Relaxed structures from a DFT study of interstitial Li at the In core of the Lomer edge dislocation in InP (F-43m)

They can include metastable forms and reference structures, such as a clean host or a free molecule. Learned potentials proposed many of the starting structures, and made any amorphous part.

The defect in the dipole's cell (In280LiP280, net moment 0.1 μB), relaxed in r2SCAN:
561
Lattice="20.6708 -20.9767 -2.0937 20.6722 20.9767 2.0832 0 0 16.707" pbc="T T T"
In 20.691 -18.763 -0.006
P 22.845 -17.253 -0.007
P 18.727 -17.201 -0.005
In 21.261 -12.769 -0.006
In 25.393 -12.8 -0.009
In 17.206 -12.645 -0.005
In 13.131 -12.448 -0.004
P 27.553 -11.352 -0.009
P 23.346 -11.259 -0.007
P 19.28 -11.199 -0.006
P 11.022 -11.094 -0.004
P 15.231 -11.096 -0.005
In 8.949 -6.919 -0.003
In 13.096 -6.92 -0.005
In 17.19 -6.831 -0.004
In 21.206 -6.741 -0.006
In 25.365 -6.736 -0.007
In 29.589 -6.656 -0.008
In 33.799 -6.656 -0.009
P 11.023 -5.54 -0.01
P 6.935 -5.43 -0.001
P 15.11 -5.432 -0.004
P 19.128 -5.229 -0.005
P 23.241 -5.227 -0.006
P 27.42 -5.178 -0.007
P 35.968 -5.178 -0.009
P 31.694 -5.069 -0.008
In 9.653 -1.215 -0.007
In 12.391 -1.217 -0.008
In 5.702 -0.853 -0.009
In 16.341 -0.854 -0.012
In 1.555 -0.769 -0.002
In 20.49 -0.769 -0.007
In 24.695 -0.736 -0.006
In 38.693 -0.735 -0.011
In 28.965 -0.65 -0.008
In 34.423 -0.649 -0.009
In 13.626 2.017 2.049
P 20.227 -20.208 2.083
In 23.116 -15.781 2.082
In 19.001 -15.738 2.083
P 25.272 -14.306 2.081
P 21.108 -14.243 2.083
P 17.115 -14.078 2.084
In 19.297 -9.754 2.083
In 23.367 -9.757 2.082
In 27.551 -9.799 2.081
In 11.022 -9.693 2.085
In 15.219 -9.695 2.084
P 8.922 -8.323 2.085
P 13.122 -8.323 2.084
P 17.271 -8.252 2.084
P 25.455 -8.258 2.082
P 21.315 -8.22 2.083
P 29.621 -8.213 2.081
In 11.023 -4.145 2.079
In 7.059 -4.019 2.09
In 14.985 -4.021 2.087
In 18.907 -3.769 2.083
In 23.024 -3.741 2.082
In 27.27 -3.662 2.082
In 36.117 -3.662 2.079
In 31.694 -3.514 2.08
P 9.078 -2.583 2.076
P 12.967 -2.583 2.076
P 5.253 -2.282 2.084
P 16.791 -2.283 2.081
P 20.885 -2.222 2.083
P 25.05 -2.207 2.083
P 38.337 -2.207 2.078
P 29.365 -2.114 2.081
P 34.021 -2.113 2.08
In 8.418 2.017 2.051
In 4.183 2.181 2.083
In 17.861 2.181 2.079
In 22.025 2.213 2.083
In 26.104 2.253 2.082
In 37.286 2.253 2.079
In 29.919 2.756 2.082
In 33.471 2.758 2.079
P 11.023 3.184 2.112
P 6.42 3.632 2.085
P 15.624 3.632 2.082
P 19.871 3.722 2.084
P 23.991 3.774 2.083
P 27.813 4.073 2.082
P 35.577 4.074 2.079
P 31.694 4.472 2.081
In 8.944 8.017 2.083
In 13.102 8.017 2.082
In 17.324 8.177 2.083
In 21.456 8.207 2.083
In 25.511 8.331 2.082
In 29.586 8.529 2.081
P 11.023 9.604 2.085
P 15.165 9.625 2.084
P 19.371 9.717 2.084
P 23.436 9.778 2.082
P 27.486 9.881 2.081
In 25.527 14.147 2.083
In 17.352 14.24 2.084
In 21.51 14.236 2.083
P 23.588 15.748 2.082
P 19.475 15.75 2.084
In 20.691 -18.763 4.172
P 22.845 -17.253 4.171
P 18.726 -17.201 4.172
In 21.261 -12.769 4.172
In 25.393 -12.8 4.171
In 17.206 -12.646 4.172
In 13.131 -12.448 4.173
P 27.552 -11.352 4.17
P 23.346 -11.259 4.171
P 19.28 -11.199 4.172
P 11.022 -11.094 4.174
P 15.23 -11.096 4.173
In 8.95 -6.922 4.175
In 13.094 -6.923 4.173
In 17.192 -6.834 4.173
In 21.207 -6.742 4.171
In 25.365 -6.736 4.17
In 29.589 -6.656 4.169
In 33.799 -6.656 4.169
P 11.022 -5.539 4.174
P 6.933 -5.436 4.175
P 15.111 -5.436 4.173
P 19.128 -5.23 4.172
P 23.241 -5.227 4.171
P 27.42 -5.178 4.17
P 35.967 -5.178 4.168
P 31.694 -5.069 4.169
In 9.628 -1.273 4.175
In 12.421 -1.271 4.175
In 5.703 -0.857 4.175
In 16.341 -0.86 4.172
In 1.558 -0.77 4.177
In 20.487 -0.77 4.172
In 24.694 -0.736 4.171
In 38.694 -0.736 4.167
In 28.964 -0.649 4.169
In 34.423 -0.649 4.169
P 7.951 0.628 4.174
P 14.094 0.63 4.173
P 3.75 0.739 4.176
P 18.294 0.738 4.172
P 22.489 0.768 4.172
P 26.699 0.834 4.171
P 36.69 0.835 4.167
P 30.579 1.375 4.17
P 32.812 1.377 4.168
Li 11.01 1.465 4.157
In 11.023 4.852 4.176
In 6.644 5.118 4.175
In 15.402 5.117 4.173
In 19.601 5.195 4.173
In 23.716 5.238 4.171
In 27.7 5.506 4.17
In 35.689 5.507 4.167
In 31.695 5.825 4.169
P 8.912 6.45 4.175
P 13.133 6.449 4.174
P 17.445 6.67 4.173
P 21.609 6.733 4.172
P 25.602 6.899 4.171
P 29.591 7.138 4.169
P 33.798 7.138 4.168
In 11.023 11.171 4.174
In 15.166 11.177 4.174
In 19.351 11.219 4.172
In 23.42 11.223 4.171
In 27.498 11.282 4.17
P 17.262 12.719 4.173
P 25.446 12.725 4.17
P 13.096 12.764 4.174
P 21.402 12.757 4.172
In 19.693 17.236 4.172
In 23.809 17.208 4.171
P 21.831 18.755 4.171
P 11.024 3.18 6.234
P 20.224 -20.207 6.26
In 23.118 -15.782 6.261
In 19.002 -15.739 6.261
P 25.274 -14.309 6.26
P 21.11 -14.244 6.26
P 17.115 -14.078 6.261
In 19.297 -9.754 6.261
In 23.367 -9.757 6.26
In 27.551 -9.8 6.259
In 11.022 -9.693 6.263
In 15.219 -9.694 6.262
P 8.923 -8.323 6.264
P 13.122 -8.323 6.263
P 17.271 -8.252 6.262
P 25.455 -8.258 6.259
P 21.315 -8.219 6.26
P 29.621 -8.214 6.258
In 11.023 -4.145 6.269
In 7.059 -4.02 6.261
In 14.986 -4.021 6.26
In 18.907 -3.769 6.26
In 23.024 -3.741 6.26
In 27.27 -3.662 6.259
In 36.118 -3.662 6.256
In 31.694 -3.514 6.258
P 9.078 -2.583 6.273
P 12.967 -2.584 6.273
P 5.253 -2.282 6.266
P 16.791 -2.283 6.264
P 20.885 -2.222 6.26
P 25.05 -2.207 6.26
P 38.337 -2.207 6.255
P 29.365 -2.114 6.258
P 34.022 -2.114 6.257
In 8.415 2.015 6.298
In 13.628 2.017 6.298
In 4.183 2.181 6.269
In 17.862 2.18 6.265
In 22.026 2.214 6.261
In 26.104 2.253 6.259
In 37.285 2.253 6.256
In 29.919 2.757 6.258
In 33.47 2.757 6.257
P 6.419 3.632 6.266
P 15.626 3.632 6.264
P 19.871 3.722 6.261
P 23.991 3.775 6.26
P 27.813 4.073 6.259
P 35.576 4.073 6.256
P 31.694 4.473 6.257
In 8.944 8.017 6.266
In 13.102 8.017 6.265
In 17.324 8.177 6.263
In 21.456 8.207 6.261
In 25.511 8.331 6.259
In 29.586 8.529 6.258
P 11.023 9.604 6.263
P 15.165 9.625 6.263
P 19.371 9.717 6.261
P 23.436 9.778 6.26
P 27.486 9.881 6.258
In 25.524 14.143 6.259
In 17.352 14.24 6.262
In 21.509 14.235 6.26
P 19.475 15.75 6.261
P 23.588 15.747 6.259
In 20.697 -18.762 8.348
P 22.855 -17.257 8.348
P 18.73 -17.202 8.349
In 21.262 -12.769 8.349
In 25.394 -12.801 8.348
In 17.206 -12.646 8.349
P 27.556 -11.357 8.344
P 23.347 -11.26 8.348
P 19.281 -11.2 8.349
In 17.19 -6.831 8.349
In 21.207 -6.741 8.348
In 25.365 -6.737 8.348
In 29.589 -6.657 8.346
In 33.799 -6.657 8.346
P 19.128 -5.229 8.349
P 23.242 -5.227 8.348
P 27.421 -5.178 8.347
P 35.967 -5.178 8.345
P 31.694 -5.069 8.346
In 24.696 -0.735 8.348
In 38.693 -0.735 8.344
In 28.965 -0.649 8.346
In 34.424 -0.649 8.345
P 22.492 0.769 8.349
P 26.7 0.835 8.348
P 36.689 0.835 8.344
P 30.577 1.377 8.347
P 32.81 1.376 8.345
In 23.715 5.238 8.348
In 27.699 5.507 8.347
In 35.689 5.506 8.344
In 31.695 5.825 8.346
P 8.922 6.432 8.345
P 13.124 6.432 8.344
P 21.608 6.733 8.349
P 25.601 6.899 8.348
P 29.59 7.138 8.346
P 33.798 7.138 8.345
In 19.351 11.219 8.35
In 23.42 11.224 8.348
In 27.498 11.282 8.347
P 25.446 12.725 8.348
P 21.402 12.757 8.349
In 19.693 17.236 8.349
In 23.809 17.208 8.347
P 21.831 18.755 8.349
In 13.131 -12.448 8.351
P 11.022 -11.094 8.352
P 15.231 -11.096 8.35
In 8.949 -6.919 8.353
In 13.096 -6.92 8.352
P 11.023 -5.54 8.358
P 6.935 -5.43 8.351
P 15.11 -5.431 8.35
In 9.654 -1.215 8.355
In 12.391 -1.216 8.355
In 5.702 -0.853 8.359
In 16.342 -0.854 8.357
In 1.555 -0.769 8.355
In 20.49 -0.769 8.35
P 7.918 0.607 8.37
P 14.126 0.607 8.368
P 3.742 0.737 8.356
P 18.302 0.736 8.352
In 11.024 4.799 8.366
In 6.645 5.113 8.363
In 15.402 5.113 8.361
In 19.6 5.195 8.352
P 17.444 6.668 8.352
In 11.023 11.17 8.353
In 15.166 11.177 8.352
P 17.262 12.719 8.35
P 13.096 12.763 8.351
P 20.227 -20.207 10.436
In 23.12 -15.782 10.435
In 19.003 -15.739 10.437
P 25.277 -14.312 10.435
P 21.111 -14.244 10.437
P 17.116 -14.079 10.437
In 19.296 -9.753 10.437
In 23.367 -9.757 10.436
In 27.554 -9.804 10.434
In 11.022 -9.691 10.439
In 15.219 -9.694 10.439
P 8.922 -8.322 10.441
P 13.122 -8.322 10.44
P 17.271 -8.251 10.438
P 25.457 -8.26 10.435
P 21.315 -8.22 10.436
P 29.622 -8.216 10.434
In 11.022 -4.123 10.441
In 7.062 -4.013 10.44
In 14.982 -4.014 10.439
In 18.908 -3.768 10.439
In 23.025 -3.741 10.436
In 27.271 -3.662 10.435
In 36.118 -3.662 10.433
In 31.695 -3.513 10.434
P 9.072 -2.572 10.437
P 12.973 -2.573 10.437
P 5.248 -2.284 10.445
P 16.796 -2.284 10.442
P 20.887 -2.222 10.438
P 25.051 -2.207 10.437
P 38.337 -2.207 10.432
P 29.366 -2.113 10.434
P 34.022 -2.114 10.434
In 8.495 2.013 10.448
In 13.55 2.013 10.447
In 4.203 2.183 10.443
In 17.843 2.183 10.439
In 22.02 2.214 10.437
In 26.102 2.254 10.436
In 37.287 2.253 10.432
In 29.918 2.758 10.436
In 33.47 2.756 10.433
P 11.023 3.195 10.439
P 6.453 3.612 10.442
P 15.593 3.612 10.44
P 19.862 3.719 10.438
P 23.987 3.774 10.436
P 27.811 4.074 10.436
P 35.577 4.072 10.433
P 31.694 4.472 10.434
In 8.948 8.005 10.439
In 13.099 8.006 10.439
In 17.324 8.176 10.441
In 21.456 8.207 10.438
In 25.511 8.331 10.437
In 29.586 8.529 10.435
P 11.023 9.599 10.438
P 15.161 9.619 10.437
P 19.371 9.717 10.438
P 23.436 9.778 10.437
P 27.486 9.881 10.436
In 25.527 14.147 10.435
In 17.352 14.24 10.439
In 21.51 14.236 10.437
P 19.475 15.75 10.438
P 23.589 15.748 10.436
In 20.697 -18.762 12.524
P 22.856 -17.257 12.523
P 18.73 -17.202 12.525
In 21.262 -12.769 12.524
In 25.394 -12.801 12.521
In 17.207 -12.646 12.525
In 13.131 -12.448 12.527
P 27.556 -11.357 12.524
P 23.347 -11.26 12.524
P 19.281 -11.199 12.525
P 11.022 -11.094 12.527
P 15.231 -11.097 12.526
In 8.951 -6.915 12.528
In 13.094 -6.915 12.527
In 17.19 -6.83 12.526
In 21.208 -6.742 12.525
In 25.366 -6.737 12.523
In 29.59 -6.657 12.522
In 33.799 -6.657 12.521
P 11.022 -5.532 12.527
P 6.934 -5.43 12.529
P 15.111 -5.431 12.527
P 19.13 -5.231 12.526
P 23.243 -5.228 12.524
P 27.421 -5.178 12.523
P 35.967 -5.178 12.521
P 31.694 -5.069 12.522
In 9.653 -1.222 12.527
In 12.392 -1.222 12.527
In 1.56 -0.767 12.53
In 5.715 -0.846 12.529
In 16.329 -0.846 12.526
In 20.486 -0.767 12.525
In 24.694 -0.735 12.525
In 38.695 -0.735 12.52
In 28.965 -0.649 12.523
In 34.424 -0.649 12.522
P 7.931 0.615 12.528
P 14.114 0.614 12.527
P 3.748 0.737 12.53
P 18.297 0.736 12.525
P 22.49 0.769 12.525
P 26.699 0.835 12.524
P 36.69 0.835 12.521
P 30.577 1.377 12.524
P 32.81 1.376 12.521
In 11.023 4.805 12.526
In 6.65 5.108 12.528
In 15.397 5.108 12.527
In 19.598 5.194 12.526
In 23.714 5.238 12.525
In 27.699 5.506 12.524
In 35.69 5.506 12.521
In 31.695 5.825 12.522
P 8.921 6.437 12.528
P 13.125 6.437 12.527
P 17.44 6.664 12.527
P 21.607 6.732 12.525
P 25.601 6.898 12.525
P 29.59 7.137 12.523
P 33.799 7.137 12.522
In 11.023 11.165 12.527
In 15.164 11.172 12.527
In 19.351 11.22 12.526
In 23.421 11.225 12.525
In 27.498 11.283 12.524
P 17.26 12.717 12.526
P 25.447 12.727 12.524
P 13.095 12.761 12.527
P 21.402 12.758 12.525
In 19.692 17.236 12.526
In 23.809 17.209 12.526
P 21.829 18.755 12.526
P 20.224 -20.207 14.612
In 23.118 -15.782 14.61
In 19.003 -15.739 14.613
P 25.274 -14.309 14.61
P 21.11 -14.244 14.613
P 17.116 -14.078 14.614
In 19.296 -9.752 14.614
In 23.367 -9.757 14.612
In 27.551 -9.8 14.609
In 11.022 -9.691 14.615
In 15.219 -9.694 14.614
P 8.922 -8.322 14.615
P 13.122 -8.322 14.613
P 17.27 -8.251 14.615
P 25.455 -8.258 14.611
P 21.315 -8.22 14.613
P 29.621 -8.214 14.61
In 11.022 -4.124 14.614
In 7.062 -4.014 14.617
In 14.982 -4.014 14.615
In 18.908 -3.768 14.612
In 23.025 -3.741 14.612
In 27.271 -3.662 14.611
In 36.117 -3.662 14.609
In 31.694 -3.514 14.61
P 9.072 -2.573 14.617
P 12.973 -2.573 14.617
P 5.248 -2.284 14.613
P 16.796 -2.284 14.61
P 20.887 -2.222 14.612
P 25.051 -2.207 14.613
P 38.337 -2.207 14.608
P 29.366 -2.114 14.611
P 34.022 -2.113 14.61
In 8.495 2.013 14.608
In 13.55 2.013 14.606
In 4.203 2.183 14.616
In 17.843 2.183 14.612
In 22.02 2.214 14.613
In 26.102 2.253 14.613
In 37.288 2.253 14.609
In 29.918 2.757 14.613
In 33.471 2.757 14.609
P 11.023 3.196 14.614
P 6.453 3.612 14.615
P 15.593 3.612 14.613
P 19.862 3.719 14.614
P 23.987 3.774 14.613
P 27.812 4.073 14.613
P 35.577 4.073 14.609
P 31.694 4.472 14.611
In 8.947 8.006 14.616
In 13.099 8.006 14.615
In 17.324 8.176 14.613
In 21.456 8.208 14.613
In 25.51 8.331 14.613
In 29.586 8.529 14.611
P 11.023 9.599 14.617
P 15.162 9.62 14.617
P 19.371 9.717 14.614
P 23.436 9.778 14.613
P 27.486 9.88 14.612
In 25.527 14.147 14.612
In 17.352 14.24 14.614
In 21.509 14.235 14.614
P 19.474 15.749 14.614
P 23.587 15.746 14.613
P 7.918 0.607 16.687
P 14.125 0.607 16.685
P 3.742 0.737 16.703
P 18.302 0.736 16.699
P 22.492 0.769 16.701
P 26.7 0.835 16.701
P 36.689 0.835 16.697
P 30.579 1.375 16.701
P 32.812 1.377 16.698
In 11.023 4.803 16.684
In 6.645 5.113 16.695
In 15.402 5.113 16.692
In 19.6 5.195 16.701
In 23.715 5.238 16.701
In 27.7 5.506 16.701
In 35.69 5.506 16.697
In 31.695 5.825 16.699
P 8.922 6.433 16.71
P 13.125 6.433 16.709
P 17.443 6.668 16.702
P 21.608 6.733 16.701
P 25.601 6.898 16.701
P 29.591 7.137 16.7
P 33.798 7.138 16.698
In 11.023 11.17 16.703
In 15.166 11.177 16.702
In 19.351 11.219 16.702
In 23.421 11.225 16.702
In 27.498 11.284 16.7
P 17.262 12.719 16.703
P 25.447 12.727 16.701
P 13.096 12.763 16.704
P 21.402 12.757 16.702
In 19.692 17.236 16.702
In 23.809 17.209 16.7
P 21.829 18.755 16.701
